Relaxed structures: AlAs0.6875Sb0.3125/Al0.9375Ga0.0625P on GaAs(110)

Each layer is strained to the substrate's lattice, and an alloy is one quasirandom cell.

Bulk AlAs0.6875Sb0.3125, strained in its (110) plane (16 Al, 11 As and 5 Sb atoms), relaxed in r2SCAN+rVV10:
32
Lattice="7.9917 0 0 0 11.302 0 0 0 8.3997" pbc="T T T"
Al 3.902 0.115 1.056
As 1.993 4.213 1.08
As 5.997 4.213 1.081
Al 0.001 5.613 1.058
As 2.008 9.871 1.099
Sb 5.987 9.868 1.087
Al 0.099 0.048 1.175
Al 3.995 5.563 1.155
As 0.015 1.506 3.117
As 3.981 1.477 3.133
Al 1.997 2.886 3.146
Al 5.994 2.864 3.133
As 0.023 6.946 3.135
As 3.968 6.955 3.131
Al 5.984 8.289 3.144
Al 2.004 8.388 3.059
Al 0.004 0.149 5.112
Al 3.98 5.584 5.136
As 1.994 4.21 5.216
As 5.997 4.217 5.217
Al 0.018 5.633 5.242
Sb 2.003 9.853 5.225
Sb 5.982 9.868 5.208
Al 3.983 0.209 5.254
Al 2.082 2.982 7.35
Al 6.117 8.408 7.349
Sb 0.007 1.456 7.367
As 3.976 1.481 7.374
Al 5.898 2.961 7.363
As 0.036 6.934 7.367
Sb 3.98 6.964 7.359
Al 1.896 8.502 7.464

A superlattice of the two layers (62 Al, 22 As, 2 Ga, 32 P and 10 Sb atoms), relaxed in r2SCAN:
128
Lattice="7.9917 0 0 0 11.302 0 0 0 31.9628" pbc="T T T"
Al 0.099 0.118 1.034
As 1.998 4.241 1.044
Al 3.997 5.654 0.987
Al 7.991 5.66 1.043
Al 3.901 0.124 1.095
As 5.993 4.239 1.057
As 2 9.887 1.062
Sb 5.995 9.885 1.069
As 0.015 1.54 3.03
As 3.966 6.968 3.041
Al 2.001 8.42 3.033
As 3.982 1.52 3.144
Al 1.999 2.938 3.132
Al 5.993 2.916 3.127
As 0.026 6.967 3.135
Al 5.986 8.31 3.132
Al 0.006 0.185 5.038
Al 3.979 5.621 5.078
Al 3.983 0.243 5.249
As 1.994 4.245 5.208
As 5.997 4.256 5.209
Al 0.018 5.667 5.238
Sb 2.003 9.886 5.198
Sb 5.983 9.901 5.192
Sb 0.006 1.478 7.312
Al 2.08 3.01 7.337
Al 5.9 2.99 7.344
Sb 3.981 7.003 7.31
Al 6.118 8.45 7.343
As 3.976 1.514 7.363
As 0.036 6.975 7.354
Al 1.896 8.539 7.44
Al 3.903 0.146 9.436
Al 0 5.648 9.437
Al 0.098 0.083 9.534
As 1.993 4.249 9.463
As 5.998 4.249 9.454
Al 3.996 5.6 9.511
As 2.008 9.906 9.474
Sb 5.986 9.897 9.496
Al 2.005 8.421 11.435
As 0.017 1.544 11.476
As 3.979 1.518 11.499
Al 1.997 2.931 11.538
Al 5.995 2.9 11.505
As 0.024 6.981 11.509
As 3.967 6.984 11.496
Al 5.983 8.32 11.564
Al 0.001 0.179 13.466
Al 3.985 5.625 13.511
Al 3.99 0.239 13.604
As 1.992 4.244 13.626
As 5.998 4.251 13.586
Al 0.009 5.681 13.616
Sb 2.005 9.883 13.6
Sb 5.985 9.889 13.646
As 3.998 1.478 15.728
Sb 7.989 1.459 15.736
Al 5.902 2.999 15.734
As 0 6.997 15.731
Sb 4 7.01 15.738
Al 2.089 2.987 15.757
Al 1.895 8.526 15.848
Al 6.101 8.528 15.877
Al 3.997 11.268 17.717
P 1.998 4.238 17.777
P 5.994 4.237 17.768
Al 0 5.589 17.756
P 1.999 9.892 17.779
P 5.992 9.894 17.8
Al 3.996 5.538 17.893
Al 7.99 11.208 17.858
P 3.996 1.392 19.632
Al 1.994 2.758 19.645
Al 5.998 2.758 19.641
P 0 7.057 19.639
P 0 1.396 19.699
P 3.995 7.061 19.706
Al 2.002 8.425 19.662
Al 5.989 8.422 19.671
P 1.998 4.22 21.542
P 5.993 4.219 21.541
Al 7.991 5.601 21.541
Al 3.996 11.251 21.547
Al 3.997 5.598 21.58
P 1.998 9.874 21.559
P 5.994 9.874 21.556
Al 0 11.248 21.585
P 3.995 1.399 23.447
Al 1.997 2.779 23.447
Al 5.994 2.778 23.45
P 0.003 7.042 23.448
P 0 1.402 23.471
P 3.993 7.044 23.472
Al 1.999 8.426 23.457
Ga 5.993 8.426 23.451
P 1.998 4.221 25.348
P 5.994 9.876 25.342
P 5.993 4.221 25.355
Al 3.997 5.599 25.364
Al 7.991 5.601 25.355
P 1.998 9.874 25.354
Al 0 11.251 25.36
Al 3.996 11.253 25.352
Al 1.998 2.767 27.244
Al 5.993 8.426 27.227
P 3.998 1.391 27.264
P 7.989 1.393 27.261
Al 5.994 2.774 27.257
P 3.998 7.05 27.256
P 7.99 7.048 27.258
Al 1.998 8.425 27.251
P 1.998 4.227 29.127
Al 3.991 5.59 29.143
P 1.998 9.877 29.148
P 5.994 9.875 29.108
P 5.994 4.222 29.159
Al 0.005 5.591 29.156
Al 0.001 11.245 29.159
Al 3.995 11.247 29.175
Ga 5.994 8.356 30.937
P 0.017 1.43 31.029
Al 1.997 2.79 31.016
Al 5.995 2.764 31.05
P 3.979 7.04 31.024
Al 1.999 8.426 31.029
P 3.978 1.427 31.065
P 0.017 7.036 31.054
